Relaxed surfaces of Sn4Sb2P (R-3m)

Miller indices refer to the conventional cell with roughly a = 4.3 Å, c = 37.7 Å. A slab's termination, or an adsorbate's site, needn't be the most stable one. Unless it was free, the lattice is the bulk crystal's, which may come from another functional.

A (0001) slab (1 P, 2 Sb and 4 Sn atoms), relaxed in r2SCAN+rVV10:
7
Lattice="4.2116 0 0 -2.1058 3.6473 0 0 0 24.4449" pbc="T T F"
Sn 0 0 7.107
Sb 0 2.432 8.717
Sn 2.106 1.216 10.768
P 0 0 12.222
Sn 0 2.432 13.677
Sb 2.106 1.216 15.728
Sn 0 0 17.337

A (10-17) slab (4 P, 8 Sb and 16 Sn atoms), relaxed in r2SCAN+rVV10 with the first 14 atoms held:
28
Lattice="4.2116 0 0 -2.1058 14.9604 0 0 0 23.6296" pbc="T T F"
Sn 2.106 11.002 10.14
Sn 2.106 6.631 10.207
Sb 2.106 2.173 10.333
Sb 0 8.638 10.297
P 0 12.886 10.315
Sn 0 4.18 10.423
Sn 2.106 14.769 10.49
Sn 0 13.077 13.139
Sn 0 8.706 13.206
P 0 0 13.315
Sb 0 4.248 13.333
Sb 2.106 10.712 13.296
Sn 2.106 6.255 13.423
Sn 2.106 1.884 13.49
Sb 2.104 6.532 7.263
Sn 2.101 2.118 7.43
Sn -0.003 9.133 7.353
Sb -0.003 0.078 7.475
Sn 0 4.586 7.482
P 2.103 10.881 7.512
Sn -0.003 12.828 7.618
Sn 0.003 0.058 16.011
P 2.108 2.005 16.117
Sn 0 8.3 16.148
Sn 2.11 10.768 16.199
Sb 0.003 12.807 16.155
Sn 0.003 3.753 16.277
Sb 2.108 6.354 16.367

A (1 0 -1 10) slab (4 P, 8 Sb and 16 Sn atoms), relaxed in r2SCAN+rVV10 with the first 11 atoms held:
28
Lattice="4.2116 0 0 0 17.2974 0 0 0 24.093" pbc="T T F"
Sn 2.106 0.03 10.043
Sb 0 15.026 10.607
Sn 2.106 13.034 10.866
Sn 0 10.658 11.505
Sb 2.106 8.666 11.764
Sn 0 6.365 12.329
P 2.106 4.479 12.483
Sn 0 2.594 12.637
Sb 2.106 0.292 13.202
Sn 0 15.598 13.461
Sn 2.106 13.222 14.099
Sn 0 1.254 7.223
P 2.106 16.781 7.479
Sn 0 14.84 7.631
Sb 2.106 12.351 7.983
Sn 0 10.441 8.546
Sb 0 5.873 8.619
Sn 2.106 7.874 8.949
P 0 1.887 9.835
Sn 2.106 4.008 9.827
Sb 0 11.226 14.315
Sn 2.106 8.678 14.745
P 0 6.926 14.929
Sn 2.106 5.015 15.16
Sb 0 2.87 15.716
Sn 2.106 0.862 16.045
Sn 0 15.644 16.407
Sb 2.106 13.8 16.947

A (10-14) slab (4 P, 8 Sb and 16 Sn atoms), relaxed in r2SCAN+rVV10 with the first 10 atoms held:
28
Lattice="4.2116 0 0 0 13.2301 0 0 0 27.5036" pbc="T T F"
Sn 2.106 8.754 11.458
P 0 10.549 12.056
Sn 2.106 12.344 12.654
Sb 0 1.452 13.037
Sn 2.106 3.386 13.58
Sn 0 5.822 13.924
Sb 2.106 7.756 14.467
Sn 0 10.094 14.85
P 2.106 11.889 15.448
Sn 0 0.454 16.046
Sn 0 3.094 7.425
Sb 2.106 5.069 7.471
Sn 0 7.512 8.336
P 2.106 9.211 8.876
Sn 0 11.034 9.376
Sb 2.106 0.015 9.745
Sn 0 1.95 10.2
Sn 2.106 4.45 10.308
Sb 0 6.343 11.066
Sb 2.106 2.865 16.438
Sn 0 4.758 17.196
Sn 2.106 7.258 17.304
Sb 0 9.193 17.758
Sn 2.106 11.404 18.127
P 0 13.227 18.628
Sn 2.106 1.696 19.168
Sb 0 4.139 20.032
Sn 2.106 6.115 20.079
